Relaxed structures from a DFT study of an O vacancy near the interface of orthorhombic Hf0.5Zr0.5O2(100) on amorphous SiO2

They can include metastable forms and reference structures, such as a clean host or a free molecule. Learned potentials proposed many of the starting structures, and made any amorphous part.

A periodic cell (Hf25O173Si37Zr25, charge +1, net moment 1 μB), relaxed in HSE06:
260
Lattice="11.3069 0 0 0.0483 11.343 0 0 0 25.8547" pbc="T T T"
O 9.726 8.053 0.062
O 6.778 1.142 0.178
O 0.439 6.906 0.175
O 5.014 7.727 0.219
O 7.312 8.922 0.228
O 11.289 10.248 0.157
O 9.351 1.963 0.294
O 4.891 4.198 0.385
O 2.537 11.053 0.43
Zr 2.419 1.915 0.946
Zr 9.145 4.229 0.927
Hf 1.134 5.12 0.944
Hf 3.629 9.416 1.115
Zr 4.621 5.929 1.213
Zr 11.326 8.568 1.3
Zr 6.855 10.757 1.278
Hf 10.471 0.631 1.447
Hf 5.916 2.853 1.354
Hf 8.211 7.448 1.385
O 4.245 1.682 1.78
O 10.94 3.845 1.83
O 6.572 6.234 1.845
O 8.8 10.808 1.762
O 1.928 8.543 1.875
O 7.686 3.386 2.416
O 5.333 10.145 2.399
O 0.937 1.126 2.453
O 2.015 3.428 2.46
O 3.101 5.624 2.503
O 8.879 5.667 2.568
O 9.858 7.978 2.59
O 6.479 1.081 2.741
O 4.196 7.934 2.662
O 11.019 10.267 2.737
O 0.657 6.339 2.845
O 7.475 8.747 2.949
O 5.273 4.112 2.989
O 3.04 10.781 3.048
O 9.804 1.705 3.088
Zr 4.61 0.565 3.628
Zr 0.252 2.887 3.601
Zr 7.05 5.157 3.631
Zr 2.445 7.386 3.605
Zr 9.261 9.729 3.748
Hf 7.956 1.864 4.011
Hf 3.419 4.12 3.966
Hf 10.288 6.349 4.023
Hf 5.668 8.63 3.973
Hf 1.269 10.921 3.991
O 3.523 2.043 4.464
O 10.37 4.301 4.521
O 5.852 6.577 4.48
O 1.278 8.832 4.506
O 8.12 11.16 4.538
O 0.52 1.316 5.015
O 7.308 3.598 5.043
O 2.778 5.842 5.039
O 5.086 10.379 5.025
O 9.584 8.123 5.074
O 1.686 3.584 5.227
O 8.483 5.856 5.224
O 6.196 1.331 5.333
O 3.958 8.108 5.268
O 10.733 10.399 5.292
O 9.19 2.064 5.748
O 4.69 4.294 5.696
O 0.221 6.565 5.69
O 6.999 8.857 5.668
O 2.499 11.127 5.716
Zr 2.311 1.83 6.278
Zr 9.109 4.106 6.299
Zr 4.585 6.357 6.27
Zr 0.085 8.651 6.278
Zr 6.862 10.924 6.29
Hf 10.364 0.652 6.61
Hf 1.353 5.15 6.642
Hf 8.121 7.444 6.607
Hf 3.656 9.699 6.616
Hf 5.847 2.911 6.652
O 6.429 6.258 7.121
O 4.135 1.777 7.202
O 10.941 4.011 7.191
O 1.921 8.611 7.158
O 8.68 10.857 7.197
O 0.824 1.152 7.569
O 3.127 5.691 7.641
O 5.414 10.248 7.644
O 7.622 3.451 7.708
O 9.902 7.96 7.655
O 11.032 10.226 7.834
O 1.991 3.408 7.946
O 8.778 5.697 7.867
O 4.269 7.996 7.877
O 6.529 1.169 7.97
O 0.749 6.279 8.339
O 7.524 8.577 8.339
O 9.781 1.775 8.428
O 5.241 3.986 8.417
O 3.083 10.842 8.376
Zr 0.199 2.867 8.949
Zr 6.945 5.222 8.925
Zr 2.503 7.416 8.88
Zr 9.238 9.724 8.887
Zr 4.758 0.637 8.952
Hf 1.236 10.78 9.142
Hf 10.215 6.409 9.211
Hf 7.939 1.916 9.34
Hf 5.702 8.694 9.296
Hf 3.434 4.016 9.36
O 5.697 6.609 9.692
O 1.209 8.733 9.679
O 10.379 4.343 9.918
O 3.574 1.96 10.036
O 8.323 11.264 9.997
O 0.698 1.19 10.061
O 2.727 5.797 10.236
O 5.187 10.462 10.233
O 9.604 8.14 10.259
O 7.325 3.686 10.399
O 8.43 5.942 10.434
O 10.728 10.358 10.374
O 6.212 1.433 10.612
O 3.879 8.2 10.577
O 1.61 3.494 10.656
O 4.681 4.305 11.042
O 7.018 8.927 10.97
O 9.153 2.178 11.148
O 11.329 6.534 11.053
O 2.254 10.793 11.119
Zr 4.436 6.399 11.445
Zr 2.178 1.494 11.51
Zr 9.051 4.225 11.531
Zr 0.131 8.648 11.466
Hf 9.936 0.364 11.665
Zr 6.732 10.928 11.679
Hf 1.172 5.169 11.87
Hf 8.229 7.528 11.864
Hf 5.889 2.998 12.059
O 6.371 6.378 12.151
O 1.796 8.259 12.374
Hf 3.326 9.508 12.383
O 0.263 1.395 12.55
O 8.436 11.07 12.621
O 10.796 3.841 12.724
O 2.958 5.748 12.796
O 9.9 8.139 12.932
O 3.423 0.808 12.994
O 8.75 5.758 13.023
O 10.952 10.298 12.973
O 6.044 1.214 13.105
O 5.196 10.312 13.108
O 7.407 3.762 13.2
O 4.584 7.696 13.202
O 1.882 3.152 13.295
Si 0.295 2.68 13.507
O 4.494 3.3 13.522
Si 6.082 7.211 13.576
O 7.285 8.236 13.577
Si 4.792 0.426 13.789
O 0.78 5.754 13.794
Si 10.338 9.249 14.047
Si 7.741 5.096 14.127
Si 2.268 6.016 14.301
O 2.731 9.798 14.314
Si 3.162 3.402 14.375
O 6.426 5.966 14.601
O 0.299 8.742 14.913
O 0.043 2.163 14.987
O 2.907 4.79 15.147
O 2.519 7.317 15.187
Si 1.89 8.8 15.227
O 9.231 9.613 15.181
O 4.783 0.576 15.421
O 2.9 2.27 15.505
O 8.569 4.846 15.494
O 9.36 7.253 16.31
Si 4.15 1.747 16.373
Si 11.253 1.588 16.49
O 5.157 3.025 16.498
Si 9.126 8.829 16.599
O 9.659 1.511 16.725
Si 9.324 5.677 16.662
O 1.816 9.19 16.846
O 0.543 0.117 16.882
O 10.74 4.93 16.929
O 7.551 2.928 17.421
O 7.729 9.127 17.401
O 0.649 2.666 17.468
O 10.391 9.35 17.519
Si 0.57 9.954 17.476
Si 6.085 3.505 17.724
O 3.685 1.385 17.897
Si 8.804 2.106 17.956
O 6.136 5.101 18.009
Si 11.088 3.876 18.118
O 8.658 5.564 18.12
O 8.304 0.841 18.803
O 9.796 3.108 18.767
Si 7.301 5.779 18.937
Si 7.006 8.895 18.858
O 5.526 2.8 19.062
O 5.409 9.131 19.148
O 7.185 7.347 19.208
O 0.894 9.884 19.246
O 0.597 4.608 19.269
Si 4.204 1.931 19.357
O 1.326 7.172 19.474
O 7.729 9.882 19.919
Si 0.202 11.317 20.02
Si 8.485 11.28 20.117
O 4.649 0.653 20.21
Si 1.175 5.722 20.244
O 3.198 2.786 20.322
Si 1.522 8.559 20.265
O 7.378 5.042 20.356
O 3.06 8.961 20.4
O 10.031 10.884 20.402
Si 4.682 8.918 20.601
O 2.624 5.282 20.77
O 1.039 0.255 21.286
O 7.958 0.832 21.337
O 5.004 4.382 21.278
O 5.149 7.556 21.328
Si 3.451 4.037 21.371
O 0.206 5.943 21.515
O 0.663 8.47 21.641
Si 6.534 4.647 21.671
O 5.092 10.036 21.693
Si 4.694 0.254 21.777
O 7.212 3.293 22.217
O 3.285 0.49 22.462
Si 7.248 1.71 22.469
O 5.755 1.125 22.613
Si 0.367 7.12 22.628
Si 1.72 0.626 22.706
O 6.518 5.859 22.746
O 3.098 3.824 22.942
Si 5.5 7.119 22.859
O 1.313 2.103 23.196
O 1.675 6.931 23.514
O 4.153 6.774 23.645
O 10.406 7.01 23.622
O 6.217 8.307 23.72
O 8.128 1.494 23.804
O 1.295 10.869 23.782
Si 2.403 2.941 24.122
Si 2.87 7.187 24.581
O 3.29 1.881 24.935
Si 10.225 6.574 25.217
O 2.822 8.678 25.177
Si 5.927 8.761 25.234
Si 7.97 1.986 25.313
Si 1.2 11.097 25.363
O 1.796 3.665 25.487
O 10.705 4.942 25.497
O 7.471 3.485 25.647
O 5.278 10.19 25.638
O 0.604 1.23 25.796
O 8.66 5.995 25.772
O 2.86 6.106 25.817

A periodic cell (Hf25O173Si37Zr25), relaxed in HSE06:
260
Lattice="11.3069 0 0 0.0483 11.343 0 0 0 25.8547" pbc="T T T"
O 9.691 7.996 0.037
O 2.872 6.027 0.119
O 11.233 10.251 0.089
O 6.745 1.087 0.179
O 4.972 7.669 0.245
O 9.313 1.91 0.298
O 0.362 6.808 0.288
O 7.28 8.866 0.263
O 4.889 4.152 0.412
O 2.489 10.973 0.398
Zr 2.414 1.871 0.94
Zr 9.113 4.146 0.964
Hf 1.094 5.008 0.96
Hf 3.58 9.33 1.079
Zr 11.297 8.585 1.232
Zr 4.635 5.865 1.286
Zr 6.837 10.71 1.28
Hf 10.463 0.612 1.445
Hf 5.907 2.801 1.368
Hf 8.218 7.41 1.411
O 4.236 1.633 1.784
O 8.79 10.765 1.756
O 10.91 3.743 1.855
O 6.579 6.214 1.878
O 1.874 8.484 1.886
O 7.68 3.343 2.438
O 2.013 3.42 2.442
O 5.318 10.107 2.401
O 0.93 1.105 2.463
O 3.178 5.602 2.631
O 8.878 5.626 2.595
O 9.89 7.943 2.577
O 6.47 1.04 2.748
O 4.16 7.929 2.667
O 11.021 10.244 2.707
O 0.691 6.199 2.921
O 5.283 4.063 3.006
O 7.481 8.71 2.966
O 3.018 10.752 3.043
O 9.791 1.649 3.106
Zr 4.588 0.528 3.618
Zr 0.253 2.861 3.616
Zr 2.422 7.349 3.618
Zr 7.049 5.131 3.656
Zr 9.261 9.709 3.733
Hf 7.946 1.829 4.022
Hf 3.422 4.096 4.009
Hf 10.297 6.316 4.025
Hf 5.65 8.608 3.967
Hf 1.255 10.898 3.987
O 3.509 2.01 4.465
O 10.351 4.263 4.528
O 5.834 6.554 4.481
O 1.257 8.811 4.507
O 8.106 11.123 4.534
O 0.511 1.297 5.03
O 5.07 10.361 5.026
O 7.3 3.575 5.06
O 2.757 5.831 5.105
O 9.573 8.108 5.063
O 1.681 3.565 5.229
O 8.474 5.838 5.226
O 6.196 1.309 5.34
O 3.95 8.094 5.267
O 10.719 10.39 5.279
O 4.688 4.281 5.707
O 0.194 6.55 5.712
O 6.974 8.841 5.667
O 2.481 11.11 5.715
O 9.177 2.044 5.753
Zr 2.306 1.815 6.283
Zr 9.107 4.095 6.3
Zr 4.574 6.356 6.281
Zr 0.075 8.644 6.273
Zr 6.855 10.905 6.288
Hf 10.364 0.646 6.612
Hf 8.118 7.441 6.594
Hf 3.648 9.694 6.611
Hf 5.854 2.896 6.66
Hf 1.36 5.148 6.653
O 6.423 6.258 7.113
O 1.919 8.589 7.137
O 4.13 1.768 7.19
O 10.942 4.005 7.175
O 8.675 10.859 7.181
O 0.824 1.149 7.591
O 9.892 7.971 7.641
O 5.403 10.253 7.646
O 7.623 3.451 7.715
O 3.139 5.68 7.68
O 8.77 5.705 7.845
O 11.03 10.233 7.828
O 1.985 3.411 7.933
O 4.267 7.999 7.866
O 6.518 1.178 7.979
O 0.755 6.29 8.335
O 7.519 8.592 8.32
O 9.773 1.779 8.418
O 5.242 3.984 8.412
O 3.069 10.842 8.369
Zr 0.18 2.896 8.948
Zr 6.94 5.233 8.912
Zr 2.498 7.447 8.876
Zr 9.223 9.751 8.883
Zr 4.743 0.653 8.956
Hf 1.221 10.832 9.145
Hf 10.209 6.431 9.181
Hf 7.933 1.94 9.346
Hf 3.424 4.049 9.344
Hf 5.702 8.72 9.282
O 5.706 6.629 9.679
O 1.21 8.781 9.655
O 10.325 4.369 9.836
O 3.542 1.983 9.995
O 8.305 11.293 9.971
O 0.644 1.227 10.098
O 2.731 5.838 10.243
O 9.601 8.17 10.229
O 5.175 10.484 10.232
O 7.31 3.719 10.402
O 8.418 5.982 10.404
O 10.716 10.392 10.364
O 3.89 8.216 10.541
O 6.199 1.466 10.624
O 1.606 3.553 10.62
O 7.023 8.973 10.938
O 4.668 4.324 11.034
O 11.312 6.568 11.012
O 9.162 2.227 11.139
O 2.269 10.856 11.116
Zr 4.454 6.419 11.434
Zr 0.12 8.679 11.443
Zr 2.177 1.559 11.508
Zr 9.046 4.287 11.499
Hf 9.98 0.426 11.666
Zr 6.737 10.976 11.676
Hf 1.224 5.27 11.843
Hf 8.227 7.571 11.832
Hf 5.904 3.053 12.09
O 6.381 6.403 12.143
O 1.807 8.252 12.286
Hf 3.339 9.511 12.315
O 10.86 3.988 12.541
O 0.272 1.492 12.598
O 8.449 11.142 12.59
O 2.998 5.826 12.812
O 9.881 8.201 12.878
O 10.954 10.346 12.945
O 3.457 0.997 12.968
O 8.769 5.817 12.999
O 6.066 1.275 13.128
O 5.157 10.399 13.067
O 7.443 3.822 13.207
O 4.608 7.757 13.167
O 1.911 3.28 13.254
Si 0.302 2.869 13.422
O 7.282 8.304 13.526
O 4.544 3.438 13.553
Si 6.098 7.26 13.558
Si 4.779 0.505 13.775
O 0.801 5.847 13.765
Si 10.321 9.294 14.018
Si 7.784 5.163 14.134
O 2.693 9.866 14.181
Si 2.277 6.127 14.305
Si 3.182 3.521 14.365
O 6.464 6.037 14.596
O 0.291 8.733 14.813
O 11.151 2.647 14.902
O 9.193 9.619 15.13
O 2.908 4.898 15.153
O 2.526 7.442 15.177
Si 1.862 8.924 15.176
O 4.738 0.627 15.403
O 2.909 2.378 15.474
O 8.625 4.951 15.493
O 0.419 0.301 16.144
Si 11.161 1.8 16.273
Si 4.125 1.805 16.365
O 9.431 7.339 16.407
O 5.186 3.035 16.536
Si 9.174 8.932 16.613
O 9.603 1.675 16.657
Si 9.368 5.753 16.701
O 1.775 9.492 16.706
O 10.783 5.018 16.977
Si 0.544 10.412 17.213
O 0.641 2.703 17.362
O 7.763 9.175 17.425
O 10.438 9.606 17.392
O 7.547 2.912 17.587
Si 6.073 3.483 17.81
O 3.619 1.423 17.863
Si 8.872 2.138 18.014
Si 11.154 3.907 18.112
O 6.115 5.08 18.098
O 8.639 5.554 18.114
O 0.85 11.054 18.661
O 8.55 0.806 18.839
O 9.868 3.161 18.787
Si 7.035 8.912 18.883
Si 7.312 5.785 18.967
O 5.474 2.737 19.102
O 0.729 4.587 19.246
O 7.24 7.358 19.212
O 5.428 9.075 19.194
Si 4.133 1.879 19.352
O 1.228 7.171 19.704
O 7.744 9.914 19.931
O 4.539 0.55 20.145
Si 8.698 11.196 20.13
Si 0.466 10.576 20.166
Si 1.202 5.665 20.321
O 3.182 2.747 20.357
O 7.412 5.071 20.399
O 10.173 10.617 20.374
O 3.081 8.807 20.532
Si 1.475 8.519 20.606
Si 4.693 8.83 20.644
O 2.678 5.262 20.829
O 1.026 0.318 21.203
O 5.05 4.306 21.279
O 8.191 0.774 21.362
Si 3.49 3.992 21.392
O 5.216 7.478 21.372
O 0.228 5.677 21.619
Si 4.688 0.194 21.718
Si 6.573 4.586 21.685
O 5.111 9.98 21.708
O 0.847 8.169 22.079
O 7.296 3.228 22.165
O 5.826 1.075 22.439
Si 7.334 1.637 22.396
O 3.308 0.468 22.463
Si 1.718 0.615 22.616
O 6.508 5.747 22.82
Si 0.409 6.773 22.805
Si 5.499 7.018 22.901
O 3.182 3.765 22.974
O 1.346 2.084 23.18
O 4.129 6.695 23.674
O 10.37 6.785 23.69
O 1.282 10.878 23.73
O 8.097 1.433 23.81
O 1.629 6.413 23.776
O 6.216 8.204 23.767
Si 2.433 2.887 24.116
Si 2.853 7.006 24.655
O 3.301 1.827 24.959
O 2.727 8.527 25.178
Si 7.934 1.931 25.305
Si 10.187 6.465 25.282
Si 5.903 8.688 25.259
Si 1.168 11.09 25.305
O 1.807 3.61 25.483
O 10.675 4.83 25.551
O 5.239 10.117 25.637
O 7.442 3.428 25.665
O 0.595 1.215 25.797
O 8.637 5.917 25.835
